Relaxed structures: MgS/MgS0.625Se0.375 on Hg0.3125Mg0.6875S(001)

Each layer is strained to the substrate's lattice, and an alloy is one quasirandom cell.

Bulk MgS, strained in its (001) plane (MgS), relaxed in r2SCAN+rVV10:
{"group": "Imm2", "cell": {"a": 4.051, "b": 4.051, "c": 5.535}, "sites": [["Mg", "2b", 0, 0.5, 0.1248], ["S", "2a", 0, 0, 0.8752]]}

Bulk MgS0.625Se0.375, strained in its (001) plane (16 Mg, 10 S and 6 Se atoms), relaxed in r2SCAN+rVV10:
32
Lattice="8.102 0 0 0 8.102 0 0 0 11.5759" pbc="T T T"
Mg 0 0.073 0.801
Mg 0 3.988 0.755
Mg 4.052 0.001 0.868
Mg 4.051 4.043 0.857
S 2.003 0.028 2.21
S 6.1 0.028 2.21
S 1.996 4.02 2.205
S 6.106 4.02 2.205
Mg 1.954 6.078 3.545
Mg 6.148 6.078 3.544
Mg 2.025 2.021 3.642
Mg 6.079 2.021 3.643
S 0.001 1.997 5.03
S 4.052 1.995 5.025
S 0 6.101 5.019
Se 4.051 6.102 5.005
Mg 4.051 3.991 6.427
Mg 0 4.05 6.365
Mg 4.05 0.057 6.539
Mg 8.101 8.1 6.476
S 2.005 0.022 7.916
S 6.095 0.023 7.916
Se 2.005 4.033 7.927
Se 6.097 4.033 7.928
Mg 1.965 1.963 9.426
Mg 6.136 1.964 9.427
Mg 2.026 6.145 9.362
Mg 6.077 6.146 9.361
S 0 2.008 10.886
Se 4.05 2.01 10.894
Se 0 6.101 10.898
Se 4.051 6.085 10.902

A superlattice of the two layers (48 Mg, 41 S and 7 Se atoms), relaxed in r2SCAN:
96
Lattice="8.102 0 0 0 8.102 0 0 0 33.9693" pbc="T T T"
Mg 0 0.001 0.648
Mg 4.051 0.053 0.693
Mg 0 4.05 0.657
Mg 4.051 3.999 0.702
S 2.014 0.009 2.064
S 6.089 0.009 2.064
S 2.014 4.041 2.07
S 6.089 4.041 2.07
Mg 2.024 6.078 3.449
Mg 6.078 6.078 3.449
Mg 2.015 2.023 3.468
Mg 6.087 2.023 3.468
S 4.051 2.025 4.845
S 0 6.077 4.844
S 4.051 6.077 4.839
S 0 2.025 4.865
Mg 0 4.056 6.243
Mg 4.051 4.052 6.236
Mg 0 8.097 6.244
Mg 4.051 8.1 6.236
S 2.027 4.052 7.629
S 6.075 4.052 7.629
S 2.027 8.101 7.629
S 6.075 8.101 7.629
Mg 2.026 2.025 9.021
Mg 6.076 2.025 9.021
Mg 2.026 6.077 9.022
Mg 6.076 6.077 9.022
S 0 2.025 10.412
S 4.051 2.025 10.412
S 0 6.077 10.412
S 4.051 6.077 10.41
Mg 0 -0.001 11.807
Mg 0 4.052 11.804
Mg 4.051 4.053 11.8
Mg 4.051 8.1 11.803
S 2.028 4.054 13.192
S 6.075 4.054 13.192
S 2.028 8.099 13.197
S 6.074 8.099 13.197
Mg 2.036 2.028 14.58
Mg 6.066 2.028 14.58
Mg 2.028 6.074 14.594
Mg 6.074 6.074 14.594
S 0 2.031 15.956
S 4.051 2.031 15.984
S 0 6.071 15.983
S 4.051 6.07 15.991
Mg 0 0.014 17.346
Mg 4.051 0.001 17.372
Mg 0 4.037 17.364
Mg 4.051 4.049 17.392
S 2.015 0.013 18.744
S 6.087 0.013 18.744
S 2.015 4.037 18.777
S 6.087 4.037 18.777
Mg 1.969 6.09 20.129
Mg 6.133 6.09 20.129
Mg 2.023 2.01 20.182
Mg 6.079 2.01 20.182
S 0 1.995 21.58
S 4.051 1.994 21.58
S 0 6.107 21.586
Se 4.051 6.111 21.604
Mg 0 4.049 22.926
Mg 0 0.004 23.043
Mg 4.051 3.981 23.001
Mg 4.051 0.075 23.12
S 2.002 0.024 24.493
S 6.1 0.024 24.493
Se 2.001 4.028 24.501
Se 6.101 4.028 24.501
Mg 2.024 6.142 25.937
Mg 6.078 6.142 25.937
Mg 1.958 1.96 26.007
Mg 6.144 1.961 26.007
S 0 2.003 27.481
Se 4.051 2.004 27.48
Se 0 6.098 27.487
Se 4.051 6.095 27.488
Mg 0 3.981 28.933
Mg 0 0.069 28.979
Mg 4.051 4.045 29.013
Mg 4.051 0.003 29.053
S 2 0.025 30.406
S 6.102 0.025 30.406
S 1.999 4.024 30.375
S 6.103 4.024 30.375
Mg 1.948 6.067 31.743
Mg 6.154 6.067 31.743
Mg 2.02 2.033 31.828
Mg 6.082 2.033 31.828
S 0 2.03 33.227
S 4.051 2.03 33.216
S 0 6.071 33.222
Se 4.051 6.072 33.19
